Relaxed surfaces of CaPbB2O6 (R-3)

Miller indices refer to the conventional cell with roughly a = 4.9 Å, c = 16.3 Å. A slab's termination, or an adsorbate's site, needn't be the most stable one. Unless it was free, the lattice is the bulk crystal's, which may come from another functional.

A (10-14) slab (8 B, 4 Ca, 24 O and 4 Pb atoms), relaxed in r2SCAN+rVV10:
40
Lattice="4.9153 0 0 0 7.8544 0 0 0 25.6677" pbc="T T F"
O 0.891 3.646 7.581
O 4.393 7.455 7.668
B 0.054 0.632 8.243
O 1.469 0.737 8.229
O 3.655 4.407 8.336
Ca 2.508 6.49 8.342
B 0.12 4.393 8.438
Pb 2.473 2.597 8.529
O 4.316 1.62 9.023
O 0.757 5.213 9.349
O 1.85 2.79 10.567
O 3.203 6.715 10.576
Ca 4.875 1.668 11.328
B 2.473 3.746 11.34
O 3.847 3.768 11.344
Pb 0.017 5.631 11.335
O 1.095 7.5 11.352
B 2.468 7.5 11.437
O 1.752 4.59 12.139
O 3.102 0.517 12.287
O 4.271 5.964 13.381
O 0.705 1.891 13.529
B 4.905 6.835 14.231
Pb 2.44 0.849 14.333
O 3.526 2.713 14.324
B 4.9 2.734 14.328
Ca 2.498 4.812 14.339
O 1.363 6.835 14.316
O 0.608 3.691 15.101
O 4.17 7.62 15.091
O 1.7 1.268 16.319
O 3.057 4.861 16.645
Pb 4.9 3.883 17.139
B 2.338 2.087 17.23
O 3.718 2.074 17.332
Ca 4.865 7.845 17.326
O 0.988 5.743 17.438
B 2.403 5.848 17.424
O 2.98 6.88 18
O 1.567 2.834 18.087

A (10-14) slab (12 B, 6 Ca, 36 O and 6 Pb atoms), relaxed in r2SCAN+rVV10 with the first 20 atoms held:
60
Lattice="4.9153 0 0 0 7.8544 0 0 0 31.5527" pbc="T T F"
O 4.286 5.928 13.395
O 0.74 1.916 13.576
B 0 6.833 14.21
Pb 2.458 0.851 14.305
O 3.546 2.703 14.329
Ca 2.458 4.778 14.305
O 1.369 6.854 14.281
B 0 2.724 14.4
O 4.175 7.641 15.034
O 0.629 3.629 15.215
O 1.829 1.149 16.337
O 3.198 4.992 16.519
Ca 0 0 17.248
B 2.458 2.055 17.152
O 3.827 2.075 17.223
Pb 0 3.927 17.248
O 1.089 5.779 17.272
B 2.458 5.8 17.343
O 1.718 2.863 17.976
O 3.087 6.705 18.158
O 0.896 3.633 7.58
O 4.387 7.451 7.671
O 1.471 0.722 8.224
B 0.056 0.622 8.251
O 3.656 4.39 8.326
Ca 2.504 6.471 8.326
B 0.121 4.381 8.434
Pb 2.481 2.577 8.522
O 4.325 1.608 9.038
O 0.751 5.207 9.343
O 1.852 2.78 10.554
O 3.184 6.695 10.564
B 2.468 3.744 11.321
O 3.841 3.771 11.334
Pb 0.006 5.637 11.327
O 1.087 7.507 11.345
Ca 4.887 1.69 11.354
B 2.462 7.498 11.417
O 1.739 4.583 12.115
O 3.11 0.513 12.257
O 4.263 4.265 19.295
O 0.719 0.195 19.438
B 4.911 5.135 20.135
O 3.532 1.008 20.219
B 4.905 1.034 20.232
Ca 2.486 3.089 20.198
O 1.37 5.125 20.208
Pb 2.452 6.996 20.226
O 0.605 1.999 20.999
O 4.189 5.938 20.989
O 1.706 7.425 22.21
O 3.048 3.171 22.515
Pb 4.892 2.201 23.03
B 2.337 0.397 23.119
O 3.717 0.389 23.227
Ca 4.869 6.162 23.227
O 0.986 4.057 23.329
B 2.402 4.157 23.302
O 2.986 5.182 23.882
O 1.562 1.145 23.972
